Relaxed crystal structures

Ba2MoN3 (P-1), relaxed in r2SCAN:
{"group": "P-1", "cell": {"a": 6.204, "b": 6.449, "c": 7.198, "alpha": 72.34, "beta": 67.63, "gamma": 63.35}, "sites": [["Ba", "2i", 0.08, 0.1911, 0.1804], ["Ba", "2i", 0.341, 0.5666, 0.2958], ["Mo", "2i", 0.3571, 0.059, 0.6864], ["N", "2i", 0.1148, 0.3507, 0.7445], ["N", "2i", 0.3165, 0.9107, 0.4967], ["N", "2i", 0.4144, 0.8373, 0.9082]]}
